Relaxed crystal structures

CaZrAs2 (R-3m), relaxed in r2SCAN+rVV10:
{"group": "R-3m", "cell": {"a": 3.95, "c": 20.284}, "sites": [["Ca", "3a", 0, 0, 0], ["Zr", "3b", 0, 0, 0.5], ["As", "6c", 0, 0, 0.2424]]}

Ce2ZnAs4 (P-4m2), relaxed in r2SCAN+rVV10:
{"group": "P-4m2", "cell": {"a": 3.972, "c": 9.973}, "sites": [["Ce", "2g", 0, 0.5, 0.2613], ["Zn", "1a", 0, 0, 0], ["As", "1c", 0.5, 0.5, 0.5], ["As", "1d", 0, 0, 0.5], ["As", "2g", 0, 0.5, 0.8486]]}

Ce2ZnAs4 (Cmm2), relaxed in r2SCAN+rVV10:
{"group": "Cmm2", "cell": {"a": 7.977, "b": 7.978, "c": 9.919}, "sites": [["Ce", "2a", 0, 0, 0], ["Ce", "2b", 0, 0.5, 0.0134], ["Ce", "4c", 0.25, 0.25, 0.4847], ["Zn", "4e", 0, 0.2531, 0.7458], ["As", "2a", 0, 0, 0.5964], ["As", "2b", 0, 0.5, 0.5922], ["As", "4c", 0.25, 0.25, 0.8977], ["As", "4d", 0.2353, 0, 0.2455], ["As", "4e", 0, 0.2346, 0.2454]]}
